Relaxed structures: P63/mmc Mg(10-11) on Fddd BaAu2P4(011)

4 cells of Mg(10-11) on 1 of BaAu2P4(011), with [1-210] along [100]; the film is strained by +3.7% and +0.0% in the plane and −1.6% along its normal. The learned potential PET-MAD placed the film on the substrate, for up to three pairs of terminations. DFT then relaxed up to 6 Å on each side of the interface, with the rest of the substrate held and the rest of the film rigid, and the same atoms of each slab alone.

The interface (Au24Ba12Mg40P48), relaxed in r2SCAN+rVV10:
124
Lattice="6.5177 0 0 0 11.8011 0 0 0 48" pbc="T T F"
P 2.773 2.231 6.579
P 5.362 8.134 6.605
Au 4.621 0.844 6.883
Au 3.517 6.734 6.886
P 1.457 5.838 7.691
P 0.159 11.744 7.684
P 1.223 1.877 8.062
Ba 5.125 4.097 8.115
P 0.415 7.78 8.065
Ba 3.011 10.013 8.105
Au 3.145 1.496 9.397
Au 4.995 7.4 9.387
P 2.096 5.296 9.719
P 6.052 11.203 9.715
P 5.169 1.251 10.584
P 2.98 7.149 10.584
Au 0.025 5.11 10.883
Au 1.601 11.011 10.886
P 4.492 4.45 11.92
P 3.655 10.351 11.92
Ba 1.629 2.479 12.223
Ba 0 8.38 12.223
P 4.492 0.509 12.525
P 3.655 6.409 12.525
Au 1.629 5.79 13.57
Au 0 11.69 13.57
P 5.284 3.679 13.815
P 2.863 9.58 13.815
P 6.122 5.504 14.75
P 2.025 11.405 14.75
Au 3.259 3.394 14.996
Au 4.888 9.295 14.996
P 1.233 2.774 16.04
P 0.396 8.675 16.04
Ba 4.888 0.803 16.342
Ba 3.259 6.704 16.342
P 0.396 4.733 16.645
P 1.233 10.634 16.645
Au 4.888 4.114 17.689
Au 3.259 10.014 17.689
P 2.025 2.003 17.935
P 6.122 7.904 17.935
P 2.863 3.828 18.869
P 5.284 9.729 18.869
Au 0 1.718 19.115
Au 1.629 7.618 19.115
P 4.492 1.098 20.159
P 3.655 6.999 20.159
Ba 0 5.028 20.462
Ba 1.629 10.929 20.462
P 3.655 3.057 20.764
P 4.492 8.958 20.764
Au 1.629 2.437 21.808
Au 0 8.338 21.808
P 5.284 0.327 22.054
P 2.863 6.228 22.054
P 6.122 2.152 22.989
P 2.025 8.053 22.989
Au 3.259 0.042 23.235
Au 4.888 5.942 23.235
P 0.396 5.323 24.279
P 1.233 11.223 24.279
Ba 3.259 3.352 24.581
Ba 4.888 9.253 24.581
P 0.396 1.381 24.884
P 1.233 7.282 24.884
Au 4.863 0.667 25.921
Au 3.284 6.567 25.921
P 6.332 4.592 26.247
P 1.814 10.492 26.248
P 2.893 0.379 27.19
P 5.253 6.279 27.191
Au 1.887 4.411 27.455
Au 6.258 10.312 27.456
Ba 0.187 1.95 28.249
Ba 1.443 7.852 28.248
P 3.803 3.368 28.395
P 4.341 9.271 28.396
P 4.755 5.247 29.083
P 3.389 11.149 29.083
Au 0.622 5.081 29.987
Au 1.004 10.978 29.988
P 3.447 2.559 30.442
P 4.687 8.458 30.443
Mg 4.964 0.469 31.029
Mg 3.173 6.365 31.027
Mg 1.726 0.952 31.67
Mg 6.41 6.854 31.668
Mg 5.173 3.859 31.815
Mg 2.962 9.759 31.816
Mg 1.783 3.912 32.036
Mg 6.351 9.813 32.035
Mg 0.027 2.077 33.908
Mg 1.589 7.978 33.908
Mg 3.364 2.107 33.958
Mg 4.769 8.008 33.957
Mg 3.327 5.319 34.23
Mg 4.806 11.22 34.229
Mg 6.503 5.284 34.34
Mg 1.63 11.184 34.341
Mg 1.622 3.444 36.263
Mg 4.881 3.444 36.263
Mg 3.252 9.344 36.263
Mg 6.511 9.344 36.263
Mg 3.252 0.723 36.7
Mg 6.511 0.723 36.7
Mg 1.623 6.623 36.7
Mg 4.881 6.623 36.7
Mg 3.253 4.743 38.624
Mg 6.512 4.743 38.624
Mg 1.623 10.643 38.624
Mg 4.882 10.643 38.624
Mg 1.626 2.022 39.1
Mg 4.885 2.022 39.1
Mg 3.255 7.923 39.1
Mg 6.514 7.923 39.1
Mg 3.255 0.129 41.048
Mg 6.514 0.129 41.048
Mg 1.626 6.029 41.048
Mg 4.885 6.029 41.048
Mg 3.254 3.346 41.438
Mg 6.513 3.346 41.438
Mg 1.625 9.247 41.438
Mg 4.884 9.247 41.438

The strained slab of P63/mmc Mg(10-11) alone (Mg40), relaxed in r2SCAN+rVV10:
40
Lattice="6.5177 0 0 0 11.8011 0 0 0 23.04" pbc="T T F"
Mg 1.617 0.792 6.564
Mg 4.876 0.792 6.564
Mg 3.247 6.692 6.564
Mg 6.505 6.692 6.564
Mg 1.619 4.009 6.954
Mg 4.878 4.009 6.954
Mg 3.249 9.909 6.954
Mg 6.508 9.909 6.954
Mg 3.248 2.116 8.902
Mg 6.507 2.116 8.902
Mg 1.619 8.016 8.902
Mg 4.878 8.016 8.902
Mg 3.249 5.296 9.377
Mg 6.508 5.296 9.377
Mg 1.619 11.197 9.377
Mg 4.878 11.197 9.377
Mg 1.618 3.415 11.301
Mg 4.877 3.415 11.301
Mg 3.248 9.316 11.301
Mg 6.507 9.316 11.301
Mg 3.248 0.695 11.737
Mg 6.507 0.695 11.737
Mg 1.619 6.595 11.737
Mg 4.877 6.595 11.737
Mg 3.249 4.714 13.662
Mg 6.508 4.714 13.662
Mg 1.619 10.615 13.662
Mg 4.878 10.615 13.662
Mg 1.622 1.994 14.138
Mg 4.88 1.994 14.138
Mg 3.251 7.895 14.138
Mg 6.51 7.895 14.138
Mg 3.251 0.1 16.086
Mg 6.51 0.1 16.086
Mg 1.622 6.001 16.086
Mg 4.881 6.001 16.086
Mg 3.25 3.318 16.476
Mg 6.509 3.318 16.476
Mg 1.621 9.218 16.476
Mg 4.88 9.218 16.476
